Relaxed crystal structures

MgZr2N3 (P-3m1), relaxed in r2SCAN:
{"group": "P-3m1", "cell": {"a": 3.212, "c": 7.821}, "sites": [["Mg", "1a", 0, 0, 0], ["Zr", "2d", "1/3", "2/3", 0.3269], ["N", "2d", "1/3", "2/3", 0.83], ["N", "1b", 0, 0, 0.5]]}

Zr4N5 (I4/m), relaxed in r2SCAN:
{"group": "I4/m", "cell": {"a": 7.255, "c": 4.463}, "sites": [["Zr", "8h", 0.2106, 0.3975, 0], ["N", "2b", 0, 0, 0.5], ["N", "8h", 0.3186, 0.1106, 0]]}

LiZr3N4 (I4/mmm), relaxed in r2SCAN:
{"group": "I4/mmm", "cell": {"a": 4.513, "c": 9.069}, "sites": [["Li", "2a", 0, 0, 0], ["Zr", "2b", 0, 0, 0.5], ["Zr", "4d", 0, 0.5, 0.25], ["N", "4c", 0, 0.5, 0], ["N", "4e", 0, 0, 0.2577]]}

LiMgZr4N6 (Pmmm), relaxed in r2SCAN:
{"group": "Pmmm", "cell": {"a": 3.227, "b": 9.744, "c": 4.437}, "sites": [["Li", "1a", 0, 0, 0], ["Mg", "1h", 0.5, 0.5, 0.5], ["Zr", "2m", 0, 0.3334, 0], ["Zr", "2p", 0.5, 0.158, 0.5], ["N", "1c", 0, 0, 0.5], ["N", "1f", 0.5, 0.5, 0], ["N", "2n", 0, 0.33, 0.5], ["N", "2o", 0.5, 0.1841, 0]]}

ZrN (P63/mmc), relaxed in PBEsol:
{"group": "P6_3/mmc", "cell": {"a": 3.191, "c": 10.703}, "sites": [["Zr", "2a", 0, 0, 0], ["Zr", "2d", "1/3", "2/3", 0.75], ["N", "4f", "1/3", "2/3", 0.1201]]}

Li3Zr8N12 (Cmmm), relaxed in r2SCAN:
{"group": "Cmmm", "cell": {"a": 6.513, "b": 8.651, "c": 10.009}, "sites": [["Li", "2b", 0.5, 0, 0], ["Li", "4f", 0.25, 0.25, 0.5], ["Zr", "4k", 0, 0, 0.3384], ["Zr", "4l", 0, 0.5, 0.3402], ["Zr", "8m", 0.25, 0.25, 0.1579], ["N", "4i", 0, 0.2632, 0], ["N", "4h", 0.2493, 0, 0.5], ["N", "8n", 0, 0.2493, 0.3074], ["N", "8o", 0.2532, 0, 0.1975]]}

Li2Zr5N7 (C2/m), relaxed in r2SCAN:
{"group": "C2/m", "cell": {"a": 10.268, "b": 4.469, "c": 7.16, "beta": 97.8}, "sites": [["Li", "4i", 0.4319, 0, 0.2889], ["Zr", "2a", 0, 0, 0], ["Zr", "4i", 0.7099, 0, 0.1409], ["Zr", "4i", 0.1382, 0, 0.4359], ["N", "2b", 0, 0.5, 0], ["N", "4i", 0.205, 0, 0.1361], ["N", "4i", 0.9299, 0, 0.2898], ["N", "4i", 0.6591, 0, 0.423]]}

Zr3TiN4 (P-6m2), relaxed in PBEsol:
{"group": "P-6m2", "cell": {"a": 3.14, "c": 10.509}, "sites": [["Ti", "1e", "2/3", "1/3", 0], ["Zr", "1d", "1/3", "2/3", 0.5], ["Zr", "2g", 0, 0, 0.2426], ["N", "2h", "1/3", "2/3", 0.1196], ["N", "2i", "2/3", "1/3", 0.3664]]}

ScZr2N3 (P63mc), relaxed in PBEsol:
{"group": "P6_3mc", "cell": {"a": 3.185, "c": 15.793}, "sites": [["Zr", "2a", 0, 0, 0.25], ["Sc", "2b", "1/3", "2/3", 0.4151], ["Zr", "2b", "1/3", "2/3", 0.0834], ["N", "2a", 0, 0, 0], ["N", "2b", "1/3", "2/3", 0.6626], ["N", "2b", "1/3", "2/3", 0.8373]]}

MgZr3N4 (P63/mmc), relaxed in PBEsol:
{"group": "P6_3/mmc", "cell": {"a": 3.194, "c": 20.891}, "sites": [["Mg", "2a", 0, 0, 0], ["Zr", "4f", "1/3", "2/3", 0.1222], ["Zr", "2d", "1/3", "2/3", 0.75], ["N", "4f", "1/3", "2/3", 0.5637], ["N", "4e", 0, 0, 0.1835]]}

ScZr2N3 (Pnnm), relaxed in r2SCAN:
{"group": "Pnnm", "cell": {"a": 15.925, "b": 5.551, "c": 3.208}, "sites": [["Zr", "4g", 0.2509, -0.0009, 0], ["Sc", "4g", 0.084, 0.3332, 0], ["Zr", "4g", 0.4155, 0.3322, 0], ["N", "2a", 0, 0, 0], ["N", "2d", 0, 0.5, 0.5], ["N", "4g", 0.1616, 0.6636, 0], ["N", "4g", 0.339, 0.6667, 0]]}
